Relaxed structures from a DFT study of Y on In's site at the coherent twin boundary on (111) in InP (F-43m); a rotation twin

They can include metastable forms, forms that only their symmetry keeps from distorting, and reference structures, such as a clean host or a free molecule. Many lattices were held, and may come from another functional. Learned potentials proposed many of the starting structures, and made any amorphous part.

A periodic cell with the fault and a point defect at one site (119 In, 120 P and 1 Y atoms), relaxed in r2SCAN:
240
Lattice="12.6145 -7.283 0 0 14.566 0 0 0 34.3467" pbc="T T T"
P 10.492 -3.631 2.539
P 6.326 3.652 2.539
P 2.102 10.901 2.538
P 6.303 -3.639 2.563
P 0.002 0.001 2.563
P 4.202 0 2.564
P 8.405 0.001 2.563
P 2.102 3.638 2.564
P 10.516 3.644 2.563
P 0.001 7.277 2.563
P 4.204 7.277 2.563
P 8.414 7.284 2.563
In 12.588 -4.841 3.395
In 6.304 -1.212 3.427
In 10.508 -1.211 3.418
In 4.231 2.442 3.395
In 8.414 2.429 3.418
In 2.102 6.064 3.427
In 6.311 6.072 3.418
In 10.516 6.071 3.427
In -0.001 9.705 3.418
In 4.205 9.705 3.418
In 8.404 9.712 3.418
In 2.102 13.321 3.395
P 12.527 -4.805 5.96
P 6.3 -1.21 6.003
P 10.491 -1.198 5.993
P 8.434 2.438 5.993
P 12.611 2.401 5.993
P 4.292 2.478 5.96
P 2.102 6.061 6.003
P 6.329 6.085 5.992
P 10.519 6.073 6.004
P 4.208 9.684 5.993
P 8.385 9.721 5.993
P 2.102 13.251 5.96
In 8.403 -2.424 6.864
In 12.586 -2.402 6.857
Y 2.102 1.214 6.874
In 6.344 1.226 6.857
In 10.512 1.214 6.868
In 12.607 4.817 6.857
In 4.234 4.881 6.857
In 8.417 4.859 6.863
In 2.102 8.488 6.863
In 6.308 8.497 6.868
In 10.476 8.509 6.857
In 4.213 12.1 6.857
P 10.513 -6.066 9.443
P 8.41 -2.428 9.445
P 12.612 -2.429 9.443
P 6.308 1.217 9.443
P 10.513 1.214 9.449
P 4.208 4.854 9.443
P 8.41 4.855 9.445
P 2.103 8.497 9.445
P 6.308 8.497 9.449
P 0.004 12.137 9.443
P 4.202 12.137 9.443
P 2.103 1.214 9.559
In 8.411 -4.855 10.304
In 12.6 -4.846 10.341
In 6.306 -1.213 10.298
In 10.512 -1.214 10.304
In 4.221 2.437 10.341
In 8.41 2.428 10.304
In 2.103 6.068 10.298
In 6.308 6.068 10.304
In 10.513 6.07 10.297
In 0.001 9.711 10.304
In 4.204 9.711 10.304
In 2.103 13.334 10.341
P 8.409 -4.853 12.879
P 12.603 -4.847 12.909
P 6.307 -1.213 12.874
P 10.51 -1.213 12.879
P 4.218 2.435 12.909
P 8.412 2.43 12.879
P 2.103 6.068 12.873
P 6.311 6.07 12.879
P 10.514 6.07 12.873
P 0.002 9.708 12.879
P 4.205 9.708 12.879
P 2.104 13.338 12.909
In 6.305 -3.64 13.734
In 4.208 -0.001 13.742
In 8.408 0.002 13.734
In 2.103 3.644 13.742
In 10.515 3.643 13.734
In 0 7.281 13.734
In 4.206 7.28 13.734
In 8.413 7.285 13.734
In 12.613 7.282 13.741
In 10.501 -3.634 13.753
In 6.32 3.649 13.753
In 2.103 10.911 13.753
P 6.307 -3.641 16.309
P 10.508 -3.638 16.324
P 0 0 16.316
P 4.207 0 16.317
P 8.409 0.001 16.309
P 2.103 3.643 16.316
P 6.313 3.645 16.324
P 10.514 3.642 16.309
P 0.001 7.283 16.31
P 4.206 7.282 16.309
P 8.411 7.284 16.309
P 2.103 10.919 16.324
In 10.512 -6.069 17.172
In 4.206 -2.428 17.172
In 8.405 -2.424 17.174
In 2.103 1.214 17.17
In 6.309 1.214 17.172
In 10.513 1.214 17.167
In 0 4.857 17.172
In 4.206 4.857 17.172
In 8.416 4.859 17.174
In 2.103 8.491 17.174
In 6.308 8.497 17.167
In 0 12.138 17.172
P 10.512 -6.069 19.746
P 4.206 -2.428 19.746
P 8.408 -2.426 19.747
P 2.103 1.214 19.745
P 6.308 1.214 19.746
P 10.512 1.214 19.742
P 0 4.856 19.746
P 4.205 4.856 19.746
P 8.412 4.857 19.747
P 2.103 8.495 19.747
P 6.308 8.497 19.742
P 0 12.138 19.746
In 8.409 -4.855 20.601
In 2.103 -1.214 20.601
In 6.307 -1.213 20.604
In 10.512 -1.213 20.601
In 0 2.428 20.601
In 4.205 2.428 20.601
In 8.411 2.428 20.601
In 2.103 6.068 20.604
In 6.308 6.07 20.601
In 10.513 6.07 20.604
In 0 9.71 20.601
In 4.205 9.71 20.601
P 8.41 -4.855 23.174
P 2.103 -1.214 23.174
P 6.307 -1.213 23.177
P 10.512 -1.214 23.174
P 0 2.428 23.174
P 4.205 2.428 23.174
P 8.41 2.428 23.174
P 2.103 6.069 23.177
P 6.308 6.069 23.174
P 10.513 6.07 23.176
P 0 9.711 23.174
P 4.205 9.711 23.174
In 6.307 -3.642 24.035
In 10.512 -3.641 24.035
In 0.001 0 24.035
In 4.204 0 24.035
In 8.41 0 24.035
In 2.102 3.641 24.035
In 6.308 3.642 24.035
In 10.512 3.641 24.035
In 0 7.283 24.035
In 4.205 7.283 24.035
In 8.409 7.283 24.035
In 2.103 10.924 24.035
P 6.307 -3.642 26.616
P 10.512 -3.641 26.616
P 0.001 0.001 26.615
P 4.204 0.001 26.615
P 8.41 0 26.615
P 2.102 3.64 26.615
P 6.307 3.642 26.616
P 10.512 3.641 26.615
P 0 7.283 26.616
P 4.205 7.283 26.615
P 8.409 7.283 26.615
P 2.102 10.924 26.616
In 8.41 -4.855 27.471
In 2.103 -1.214 27.471
In 6.307 -1.213 27.467
In 10.512 -1.213 27.471
In 0 2.428 27.471
In 4.205 2.428 27.471
In 8.41 2.428 27.471
In 2.103 6.068 27.467
In 6.307 6.069 27.471
In 10.513 6.07 27.467
In 0 9.711 27.471
In 4.205 9.711 27.471
P 8.409 -4.856 30.045
P 2.102 -1.214 30.045
P 6.305 -1.213 30.04
P 10.512 -1.214 30.045
P 0 2.427 30.045
P 4.204 2.427 30.045
P 8.41 2.427 30.045
P 2.102 6.066 30.04
P 6.307 6.07 30.045
P 10.514 6.07 30.04
P -0.001 9.71 30.045
P 4.205 9.71 30.045
In 10.512 -6.07 30.9
In 4.205 -2.427 30.9
In 8.406 -2.426 30.896
In 2.102 1.214 30.904
In 6.307 1.213 30.9
In 10.512 1.214 30.904
In 0 4.855 30.9
In 4.204 4.855 30.9
In 8.413 4.857 30.896
In 2.102 8.492 30.895
In 6.307 8.497 30.904
In 0 12.138 30.9
P 10.513 -6.069 33.474
P 4.204 -2.427 33.474
P 8.401 -2.423 33.468
P 2.102 1.213 33.478
P 6.306 1.214 33.474
P 10.512 1.213 33.479
P 0 4.854 33.474
P 4.204 4.854 33.474
P 8.418 4.86 33.468
P 2.102 8.486 33.468
P 6.307 8.496 33.479
P 0 12.138 33.473
In 6.304 -3.641 34.334
In 10.503 -3.637 34.315
In 0 -0.001 34.335
In 4.205 -0.001 34.336
In 8.407 0.002 34.334
In 2.102 3.641 34.336
In 6.316 3.646 34.315
In 10.515 3.642 34.334
In -0.001 7.28 34.334
In 4.205 7.28 34.334
In 8.412 7.285 34.334
In 2.102 10.914 34.315

A periodic cell with the fault and a point defect at one site (119 In, 120 P and 1 Y atoms), relaxed in r2SCAN:
240
Lattice="12.6145 -7.283 0 0 14.566 0 0 0 34.3467" pbc="T T T"
P 10.509 -3.639 2.557
P 0 0 2.561
P 4.205 0.005 2.569
P 8.409 0 2.562
P 12.61 0.002 2.557
P 2.107 3.639 2.569
P 6.303 3.639 2.569
P 10.516 3.644 2.557
P 4.205 7.283 2.562
P 8.414 7.285 2.557
P 2.103 10.92 2.557
P 6.307 10.92 2.557
In 8.41 -4.855 3.417
In 12.61 -4.852 3.411
In 6.307 -1.22 3.411
In 10.511 -1.213 3.42
In 4.205 2.428 3.45
In 8.415 2.431 3.411
In 2.097 6.072 3.411
In 6.313 6.072 3.411
In 10.514 6.07 3.42
In 0 9.711 3.417
In 4.205 9.709 3.42
In 2.103 13.347 3.411
P 8.41 -4.855 5.991
P 12.601 -4.848 5.983
P 6.308 -1.229 5.983
P 10.512 -1.213 5.995
P 4.205 2.428 6.033
P 8.424 2.435 5.983
P 2.09 6.078 5.983
P 6.321 6.078 5.982
P 10.513 6.07 5.995
P 0 9.711 5.991
P 4.205 9.71 5.995
P 2.102 13.336 5.983
In 2.069 1.195 6.834
In 6.341 1.195 6.834
In 4.206 4.894 6.834
In 8.412 -2.431 6.857
In 12.613 -2.426 6.861
In 10.516 1.214 6.857
In 8.412 4.857 6.862
In 12.613 4.852 6.857
In 2.101 8.5 6.857
In 6.31 8.5 6.857
In 10.508 8.497 6.857
In 4.205 12.136 6.861
P 4.205 -2.421 9.443
P 8.432 -2.446 9.439
P 1.993 1.151 9.401
P 6.416 1.151 9.402
P 10.539 1.205 9.439
P 12.592 4.837 9.438
P 0.006 4.852 9.443
P 8.404 4.852 9.444
P 4.205 4.98 9.401
P 2.097 8.526 9.439
P 6.313 8.525 9.439
P 10.485 8.487 9.439
Y 4.204 2.428 10.243
In 8.41 -4.855 10.311
In 12.571 -4.863 10.298
In 6.336 -1.247 10.298
In 10.519 -1.217 10.301
In 8.452 2.42 10.299
In 2.088 6.11 10.298
In 6.321 6.11 10.299
In 10.505 6.065 10.302
In 0 9.711 10.311
In 4.205 9.718 10.301
In 2.074 13.319 10.298
P 8.41 -4.855 12.885
P 2.104 -1.214 12.876
P 6.306 -1.214 12.877
P 10.513 -1.215 12.876
P 0.001 2.429 12.876
P 4.205 2.428 12.946
P 8.408 2.429 12.877
P 2.102 6.068 12.876
P 6.308 6.067 12.877
P 10.511 6.068 12.877
P 0 9.711 12.884
P 4.205 9.712 12.876
In 6.307 -3.64 13.738
In 10.514 -3.642 13.739
In -0.001 0 13.732
In 8.41 0 13.732
In 10.51 3.641 13.738
In 0.001 7.282 13.738
In 4.205 7.283 13.732
In 8.408 7.281 13.738
In 2.103 10.926 13.738
In 4.204 -0.007 13.763
In 2.097 3.645 13.763
In 6.311 3.644 13.764
P 10.511 -3.64 16.314
P 0 0 16.308
P 4.205 -0.012 16.332
P 8.41 0 16.309
P 12.612 0 16.314
P 2.093 3.647 16.332
P 6.317 3.647 16.333
P 10.513 3.643 16.314
P 4.205 7.283 16.308
P 8.412 7.283 16.314
P 2.103 10.923 16.314
P 6.307 10.923 16.313
In 10.514 -6.068 17.169
In 8.408 -2.427 17.169
In 12.606 -2.423 17.183
In 2.1 1.212 17.172
In 6.309 1.212 17.172
In 10.51 1.215 17.169
In 4.205 4.857 17.172
In 8.418 4.86 17.183
In 2.102 8.495 17.169
In 6.307 8.495 17.169
In 0.002 12.139 17.169
In 4.205 12.128 17.182
P 10.512 -6.07 19.744
P 8.409 -2.428 19.745
P 2.102 1.213 19.747
P 6.308 1.213 19.747
P 10.511 1.213 19.745
P 4.205 4.856 19.747
P 2.102 8.496 19.744
P 6.307 8.496 19.744
P 0 12.138 19.744
P 12.611 -2.426 19.754
P 8.412 4.857 19.755
P 4.205 12.135 19.754
In 8.409 -4.856 20.601
In 6.308 -1.214 20.604
In 10.509 -1.213 20.606
In -0.001 2.427 20.604
In 4.204 2.427 20.602
In 8.41 2.426 20.604
In 2.102 6.069 20.604
In 6.306 6.07 20.604
In 10.515 6.07 20.606
In 0 9.71 20.601
In 4.204 9.707 20.606
In 2.101 13.351 20.604
P 8.41 -4.856 23.175
P 2.102 -1.214 23.177
P 6.307 -1.214 23.178
P 10.511 -1.214 23.179
P 0 2.427 23.177
P 4.205 2.427 23.176
P 8.409 2.427 23.177
P 2.103 6.069 23.177
P 6.307 6.069 23.177
P 10.513 6.069 23.179
P 0 9.71 23.175
P 4.205 9.709 23.179
In 6.307 -3.642 24.037
In 10.512 -3.642 24.037
In 0 0 24.04
In 4.204 0 24.037
In 8.409 0 24.04
In 2.102 3.641 24.037
In 6.307 3.641 24.037
In 10.512 3.641 24.037
In 0 7.283 24.037
In 4.205 7.282 24.04
In 8.409 7.283 24.037
In 2.102 10.924 24.037
P 6.307 -3.641 26.618
P 10.512 -3.642 26.618
P 0 0 26.62
P 4.205 0 26.618
P 8.41 0 26.62
P 2.103 3.641 26.618
P 6.307 3.641 26.618
P 10.512 3.641 26.618
P 0 7.283 26.618
P 4.205 7.283 26.62
P 8.409 7.283 26.618
P 2.102 10.925 26.618
In 8.41 -4.855 27.473
In 2.103 -1.214 27.474
In 6.307 -1.214 27.474
In 10.513 -1.214 27.474
In 0.001 2.428 27.474
In 4.205 2.427 27.474
In 8.409 2.428 27.474
In 2.103 6.068 27.474
In 6.308 6.068 27.474
In 10.512 6.069 27.473
In 0 9.71 27.473
In 4.205 9.711 27.473
P 8.41 -4.855 30.046
P 2.103 -1.213 30.047
P 6.307 -1.213 30.047
P 10.513 -1.215 30.047
P 0.001 2.428 30.047
P 4.205 2.428 30.048
P 8.409 2.428 30.047
P 2.103 6.068 30.047
P 6.307 6.068 30.047
P 10.511 6.068 30.047
P 0 9.71 30.046
P 4.205 9.712 30.047
In 10.513 -6.069 30.901
In 4.205 -2.426 30.905
In 8.41 -2.427 30.902
In 2.103 1.214 30.905
In 6.307 1.214 30.905
In 10.512 1.214 30.901
In 0.001 4.854 30.905
In 4.205 4.855 30.905
In 8.409 4.855 30.905
In 2.103 8.496 30.902
In 6.307 8.496 30.902
In 0 12.139 30.901
P 10.513 -6.068 33.475
P 4.205 -2.425 33.48
P 8.409 -2.427 33.476
P 2.103 1.214 33.479
P 6.307 1.214 33.479
P 10.511 1.214 33.475
P 0.003 4.854 33.48
P 4.205 4.855 33.479
P 8.407 4.854 33.48
P 2.103 8.496 33.475
P 6.307 8.496 33.475
P 0.001 12.139 33.475
In 10.511 -3.64 34.331
In 0 0 34.334
In 4.205 0.003 34.34
In 8.41 0 34.334
In 12.613 0.001 34.33
In 2.105 3.64 34.34
In 6.305 3.64 34.34
In 10.513 3.643 34.331
In 4.205 7.283 34.334
In 8.412 7.284 34.331
In 2.103 10.923 34.331
In 6.307 10.923 34.331

A periodic cell with the fault and a point defect at one site (119 In, 120 P and 1 Y atoms), relaxed in r2SCAN:
240
Lattice="12.6145 -7.283 0 0 14.566 0 0 0 34.3467" pbc="T T T"
P 4.204 -0.101 2.525
P 2.015 3.692 2.526
P 6.396 3.693 2.525
P 10.489 -3.631 2.562
P 0.006 0.004 2.568
P 8.403 0.004 2.568
P 12.594 0.014 2.561
P 10.535 3.652 2.562
P 4.205 7.277 2.568
P 8.43 7.298 2.562
P 2.099 10.9 2.561
P 6.31 10.9 2.561
In 8.409 -4.855 3.43
In 12.579 -4.845 3.421
In 6.316 -1.248 3.421
In 10.504 -1.209 3.428
Y 4.206 2.428 3.429
In 8.445 2.438 3.421
In 2.077 6.095 3.421
In 6.333 6.096 3.421
In 10.52 6.074 3.428
In 0 9.71 3.43
In 4.205 9.703 3.429
In 2.092 13.317 3.42
P 8.41 -4.855 6.004
P 2.103 -1.212 6
P 6.307 -1.211 6
P 10.51 -1.212 6.003
P 0.002 2.428 6
P 8.408 2.428 6
P 2.104 6.068 6
P 6.307 6.068 6.001
P 10.514 6.071 6.003
P 0 9.711 6.004
P 4.205 9.709 6.003
P 4.205 2.429 6.115
In 10.514 -6.066 6.865
In 4.205 -2.428 6.865
In 8.407 -2.427 6.865
In 2.089 1.207 6.903
In 6.321 1.207 6.904
In 10.511 1.217 6.865
In 0 4.856 6.865
In 4.205 4.872 6.904
In 8.411 4.856 6.865
In 2.101 8.495 6.865
In 6.309 8.495 6.865
In 0.003 12.139 6.865
P 10.511 -6.069 9.447
P 4.205 -2.427 9.448
P 8.411 -2.428 9.447
P 10.513 1.214 9.447
P 0.001 4.855 9.448
P 8.409 4.856 9.448
P 2.102 8.498 9.447
P 6.308 8.498 9.447
P -0.001 12.138 9.447
P 2.091 1.207 9.476
P 6.319 1.208 9.476
P 4.205 4.869 9.477
In 8.41 -4.855 10.303
In 12.606 -4.852 10.314
In 6.309 -1.223 10.315
In 10.512 -1.214 10.303
In 4.205 2.428 10.297
In 8.419 2.431 10.315
In 2.095 6.076 10.315
In 6.315 6.076 10.315
In 10.512 6.069 10.303
In 0 9.711 10.303
In 4.205 9.711 10.303
In 2.101 13.343 10.315
P 8.41 -4.855 12.878
P 12.612 -4.853 12.886
P 6.308 -1.217 12.886
P 10.512 -1.213 12.877
P 4.205 2.428 12.875
P 8.414 2.43 12.886
P 2.1 6.071 12.886
P 6.311 6.071 12.886
P 10.513 6.07 12.878
P 0 9.711 12.878
P 4.205 9.71 12.877
P 2.103 13.348 12.886
In 10.509 -3.639 13.739
In 0 0 13.736
In 4.205 0.002 13.736
In 8.411 0 13.737
In 12.612 0.002 13.739
In 2.104 3.641 13.736
In 6.306 3.641 13.736
In 10.516 3.644 13.739
In 4.205 7.284 13.737
In 8.414 7.285 13.739
In 2.103 10.921 13.739
In 6.307 10.921 13.738
P 6.308 -3.643 16.312
P 10.511 -3.641 16.313
P 0.001 0 16.311
P 4.205 0 16.31
P 8.41 0 16.311
P 2.103 3.641 16.31
P 6.307 3.641 16.31
P 10.514 3.642 16.313
P 0 7.284 16.312
P 4.205 7.283 16.311
P 8.411 7.284 16.313
P 2.103 10.923 16.313
In 10.514 -6.069 17.169
In 4.205 -2.428 17.166
In 8.409 -2.428 17.169
In 2.103 1.214 17.167
In 6.308 1.214 17.168
In 10.512 1.214 17.169
In 0.001 4.855 17.167
In 4.205 4.855 17.168
In 8.41 4.855 17.167
In 2.103 8.495 17.169
In 6.308 8.496 17.169
In 0.001 12.139 17.169
P 10.513 -6.07 19.743
P 4.205 -2.428 19.74
P 8.41 -2.428 19.743
P 2.103 1.213 19.742
P 6.308 1.213 19.742
P 10.512 1.213 19.743
P 0.001 4.855 19.741
P 4.205 4.855 19.742
P 8.41 4.855 19.741
P 2.103 8.496 19.743
P 6.308 8.496 19.743
P 0.001 12.138 19.743
In 8.41 -4.856 20.598
In 2.103 -1.215 20.598
In 6.307 -1.215 20.598
In 10.513 -1.215 20.598
In 0.001 2.428 20.598
In 4.205 2.427 20.598
In 8.41 2.427 20.598
In 2.102 6.068 20.598
In 6.308 6.068 20.598
In 10.512 6.068 20.598
In 0 9.71 20.598
In 4.205 9.711 20.598
P 8.41 -4.856 23.171
P 2.104 -1.215 23.171
P 6.306 -1.215 23.171
P 10.513 -1.215 23.171
P 0 2.428 23.171
P 4.205 2.427 23.172
P 8.41 2.428 23.171
P 2.102 6.068 23.171
P 6.308 6.068 23.171
P 10.512 6.068 23.172
P 0 9.71 23.171
P 4.205 9.71 23.171
In 6.308 -3.642 24.032
In 10.512 -3.643 24.032
In 0.001 0 24.028
In 4.205 0 24.033
In 8.409 0 24.029
In 2.103 3.64 24.033
In 6.307 3.64 24.033
In 10.513 3.64 24.033
In 0 7.283 24.032
In 4.205 7.281 24.029
In 8.41 7.283 24.033
In 2.102 10.924 24.033
P 6.307 -3.642 26.613
P 10.512 -3.642 26.613
P 0.002 0.001 26.608
P 4.205 0 26.613
P 8.408 0.001 26.608
P 2.103 3.641 26.613
P 6.307 3.641 26.614
P 10.513 3.641 26.613
P 0 7.283 26.613
P 4.205 7.28 26.608
P 8.41 7.283 26.613
P 2.102 10.924 26.613
In 8.41 -4.856 27.47
In 2.102 -1.214 27.467
In 6.308 -1.214 27.467
In 10.509 -1.212 27.462
In 0 2.427 27.467
In 4.205 2.427 27.471
In 8.41 2.427 27.467
In 2.103 6.069 27.467
In 6.307 6.069 27.467
In 10.516 6.071 27.463
In 0 9.71 27.47
In 4.205 9.706 27.462
P 8.41 -4.855 30.045
P 2.103 -1.213 30.04
P 6.306 -1.213 30.04
P 10.503 -1.209 30.035
P 0.001 2.428 30.04
P 4.205 2.428 30.045
P 8.409 2.428 30.04
P 2.102 6.068 30.04
P 6.307 6.068 30.04
P 10.521 6.074 30.035
P 0 9.71 30.045
P 4.205 9.7 30.035
In 10.514 -6.067 30.901
In 8.407 -2.427 30.901
In 12.605 -2.422 30.881
In 2.102 1.214 30.901
In 6.307 1.213 30.902
In 10.51 1.216 30.901
In 4.205 4.856 30.902
In 8.419 4.861 30.882
In 2.101 8.494 30.9
In 6.308 8.494 30.901
In 0.003 12.139 30.9
In 4.205 12.128 30.881
P 10.516 -6.066 33.476
P 8.405 -2.425 33.476
P 12.594 -2.416 33.451
P 2.104 1.216 33.476
P 6.304 1.216 33.477
P 10.507 1.216 33.476
P 4.204 4.853 33.477
P 8.43 4.868 33.452
P 2.102 8.492 33.476
P 6.307 8.492 33.476
P 0.004 12.141 33.476
P 4.204 12.116 33.451
In 10.507 -3.639 34.332
In 0.003 0.002 34.338
In 4.204 -0.031 34.306
In 8.406 0.002 34.338
In 12.611 0.003 34.332
In 10.517 3.644 34.333
In 2.075 3.657 34.307
In 6.334 3.658 34.306
In 4.205 7.28 34.339
In 8.414 7.287 34.333
In 2.102 10.92 34.332
In 6.308 10.92 34.332

A periodic cell with the fault and a point defect at one site (119 In, 120 P and 1 Y atoms), relaxed in r2SCAN:
240
Lattice="12.6145 -7.283 0 0 14.566 0 0 0 34.3467" pbc="T T T"
P 6.308 -3.642 2.563
P 10.513 -3.642 2.564
P 0 0 2.564
P 4.204 0 2.564
P 8.409 0 2.557
P 2.102 3.641 2.564
P 6.307 3.641 2.563
P 10.512 3.642 2.564
P 0 7.284 2.563
P 4.205 7.283 2.557
P 8.41 7.283 2.564
P 2.102 10.925 2.564
In 8.41 -4.855 3.421
In 2.102 -1.213 3.423
In 6.309 -1.213 3.416
In 10.51 -1.212 3.416
In 0 2.427 3.423
In 4.205 2.428 3.421
In 8.409 2.426 3.416
In 2.104 6.071 3.416
In 6.305 6.07 3.416
In 10.513 6.07 3.423
In 0 9.711 3.421
In 4.205 9.709 3.416
P 8.411 -4.855 5.994
P 2.104 -1.214 5.996
P 6.314 -1.212 5.989
P 10.508 -1.209 5.988
P 0.001 2.43 5.997
P 4.205 2.428 5.994
P 8.408 2.423 5.988
P 2.107 6.074 5.988
P 6.302 6.071 5.988
P 10.511 6.069 5.996
P 0 9.712 5.994
P 4.207 9.706 5.989
In 4.214 -2.432 6.839
In 0.001 4.866 6.838
In 8.402 4.851 6.838
In 10.512 -6.068 6.859
In 8.413 -2.428 6.857
In 2.104 1.215 6.859
In 6.306 1.213 6.857
In 10.512 1.217 6.856
In 4.203 4.855 6.856
In 2.103 8.5 6.856
In 6.31 8.496 6.856
In 0.001 12.138 6.859
P 10.516 -6.07 9.44
P 4.226 -2.439 9.416
P 8.414 -2.43 9.438
P 2.101 1.213 9.44
P 6.303 1.212 9.438
P 10.511 1.219 9.438
P 8.389 4.844 9.414
P 0 4.88 9.415
P 4.2 4.854 9.437
P 2.103 8.503 9.438
P 6.312 8.494 9.438
P 0 12.141 9.44
In 8.414 -4.857 10.299
In 2.129 -1.229 10.269
In 6.312 -1.215 10.294
In 10.511 -1.208 10.294
In 4.202 2.427 10.299
In 8.405 2.425 10.294
In 0.001 2.46 10.269
In 2.103 6.075 10.294
In 6.302 6.067 10.293
In 10.485 6.054 10.268
In 0 9.714 10.298
In 4.21 9.707 10.294
P 2.193 -1.266 12.835
P 0 2.531 12.833
P 10.422 6.017 12.833
P 8.416 -4.858 12.874
P 6.33 -1.224 12.869
P 10.508 -1.188 12.869
P 4.2 2.425 12.874
P 8.389 2.413 12.868
P 2.105 6.095 12.869
P 6.284 6.06 12.868
P 0 9.717 12.874
P 4.226 9.696 12.868
In 6.315 -3.646 13.735
In 10.501 -3.605 13.728
Y 0 0 13.735
In 4.242 -0.008 13.729
In 8.409 0.001 13.74
In 6.3 3.638 13.735
In 10.486 3.614 13.728
In 2.113 3.677 13.729
In 0 7.291 13.735
In 4.205 7.283 13.74
In 8.373 7.274 13.728
In 2.128 10.896 13.728
P 6.308 -3.642 16.31
P 10.512 -3.643 16.308
P 4.204 0.001 16.309
P 8.41 0 16.315
P 2.103 3.64 16.309
P 6.307 3.641 16.31
P 10.514 3.642 16.308
P 0 7.283 16.31
P 4.206 7.283 16.315
P 8.412 7.284 16.308
P 2.101 10.924 16.309
P 0.001 0 16.425
In 10.498 -6.062 17.208
In 4.204 -2.428 17.168
In 8.411 -2.429 17.171
In 2.116 1.222 17.209
In 6.306 1.213 17.171
In 10.513 1.215 17.171
In 0 4.854 17.167
In 4.204 4.854 17.17
In 8.41 4.855 17.167
In 2.102 8.497 17.171
In 6.309 8.496 17.171
In 0 12.121 17.208
P 4.204 -2.428 19.744
P 8.407 -2.428 19.746
P 6.309 1.215 19.746
P 10.512 1.211 19.746
P 0 4.855 19.743
P 4.207 4.856 19.746
P 8.41 4.855 19.743
P 2.102 8.494 19.746
P 6.306 8.498 19.746
P 10.5 -6.063 19.775
P 2.115 1.221 19.776
P 0 12.124 19.775
In 8.397 -4.849 20.619
In 2.105 -1.216 20.609
In 6.306 -1.213 20.603
In 10.511 -1.216 20.603
In 0 2.431 20.609
In 4.217 2.435 20.619
In 8.411 2.428 20.603
In 2.103 6.067 20.603
In 6.308 6.07 20.603
In 10.509 6.067 20.609
In -0.001 9.696 20.619
In 4.202 9.71 20.603
P 8.405 -4.854 23.189
P 2.103 -1.215 23.183
P 6.306 -1.214 23.177
P 10.511 -1.215 23.177
P -0.001 2.428 23.182
P 4.209 2.43 23.189
P 8.41 2.427 23.177
P 2.102 6.068 23.177
P 6.307 6.069 23.177
P 10.511 6.068 23.182
P -0.001 9.705 23.189
P 4.204 9.71 23.177
In 6.302 -3.64 24.044
In 10.511 -3.641 24.042
In -0.001 -0.001 24.041
In 4.205 -0.001 24.042
In 8.409 -0.001 24.038
In 2.102 3.642 24.042
In 6.311 3.643 24.045
In 10.511 3.64 24.042
In -0.001 7.277 24.044
In 4.204 7.282 24.038
In 8.408 7.282 24.043
In 2.102 10.922 24.042
P 6.305 -3.641 26.624
P 10.512 -3.642 26.623
P -0.001 -0.001 26.622
P 4.204 -0.001 26.622
P 8.409 -0.001 26.62
P 2.102 3.641 26.622
P 6.308 3.642 26.624
P 10.511 3.641 26.623
P -0.001 7.281 26.624
P 4.204 7.282 26.62
P 8.409 7.282 26.623
P 2.102 10.924 26.622
In 8.409 -4.856 27.476
In 2.102 -1.214 27.477
In 6.307 -1.214 27.477
In 10.511 -1.215 27.478
In 0 2.427 27.477
In 4.205 2.427 27.475
In 8.41 2.426 27.477
In 2.103 6.068 27.477
In 6.306 6.069 27.477
In 10.512 6.069 27.477
In -0.001 9.71 27.476
In 4.204 9.709 27.477
P 8.409 -4.856 30.049
P 4.204 2.427 30.049
P -0.001 9.71 30.049
P 2.102 -1.215 30.05
P 6.307 -1.215 30.051
P 10.511 -1.214 30.051
P -0.001 2.427 30.05
P 8.409 2.427 30.051
P 2.102 6.069 30.05
P 6.306 6.069 30.05
P 10.511 6.068 30.05
P 4.204 9.71 30.051
In 10.511 -6.07 30.906
In 4.204 -2.428 30.906
In 8.409 -2.429 30.906
In 2.102 1.213 30.906
In 6.306 1.213 30.905
In 10.512 1.214 30.906
In -0.001 4.855 30.906
In 4.204 4.854 30.905
In 8.409 4.855 30.906
In 2.101 8.497 30.905
In 6.307 8.496 30.906
In -0.001 12.138 30.906
P 10.512 -6.07 33.48
P 4.204 -2.428 33.48
P 8.41 -2.429 33.479
P 2.102 1.213 33.48
P 6.306 1.213 33.479
P 10.512 1.214 33.479
P -0.001 4.855 33.48
P 4.204 4.854 33.479
P 8.409 4.855 33.48
P 2.101 8.497 33.479
P 6.308 8.496 33.479
P -0.001 12.138 33.48
In 6.307 -3.642 34.336
In 10.512 -3.642 34.337
In 0 0 34.337
In 4.204 0 34.337
In 8.409 0 34.331
In 2.102 3.641 34.337
In 6.306 3.641 34.335
In 10.512 3.642 34.337
In 0 7.283 34.336
In 4.204 7.283 34.331
In 8.41 7.283 34.337
In 2.102 10.925 34.337
